Relaxed crystal structures

FeGe2 (I4/mcm), relaxed in r2SCAN:
{"group": "I4/mcm", "cell": {"a": 5.914, "c": 4.916}, "sites": [["Fe", "4a", 0, 0, 0.25], ["Ge", "8h", 0.1544, 0.6544, 0]]}

Fe2Ni5Al (I4/mmm), relaxed in r2SCAN:
{"group": "I4/mmm", "cell": {"a": 3.554, "c": 14.018}, "sites": [["Fe", "4e", 0, 0, 0.2518], ["Ni", "2a", 0, 0, 0], ["Ni", "8g", 0, 0.5, 0.125], ["Al", "2b", 0, 0, 0.5]]}

Fe2Ni5Al (P4/mmm), relaxed in r2SCAN:
{"group": "P4/mmm", "cell": {"a": 3.56, "c": 6.999}, "sites": [["Al", "1a", 0, 0, 0], ["Ni", "1c", 0.5, 0.5, 0], ["Ni", "4i", 0, 0.5, 0.25], ["Fe", "1b", 0, 0, 0.5], ["Fe", "1d", 0.5, 0.5, 0.5]]}

Ti3VSe6 (R-3), relaxed in r2SCAN:
{"group": "R-3", "cell": {"a": 6.247, "c": 18.307}, "sites": [["Ti", "3a", 0, 0, 0], ["Ti", "6c", 0, 0, 0.333], ["V", "3b", 0, 0, 0.5], ["Se", "18f", -0.0005, 0.3345, 0.4167]]}

MnNi6As (P4/mmm), relaxed in r2SCAN:
{"group": "P4/mmm", "cell": {"a": 5.023, "c": 3.557}, "sites": [["Mn", "1a", 0, 0, 0], ["Ni", "2f", 0, 0.5, 0], ["Ni", "4k", 0.2495, 0.2495, 0.5], ["As", "1c", 0.5, 0.5, 0]]}

MnNi6As (Fm-3m), relaxed in r2SCAN:
{"group": "Fm-3m", "cell": {"a": 7.104}, "sites": [["Mn", "4a", 0, 0, 0], ["As", "4b", 0.5, 0.5, 0.5], ["Ni", "24d", 0, 0.25, 0.25]]}
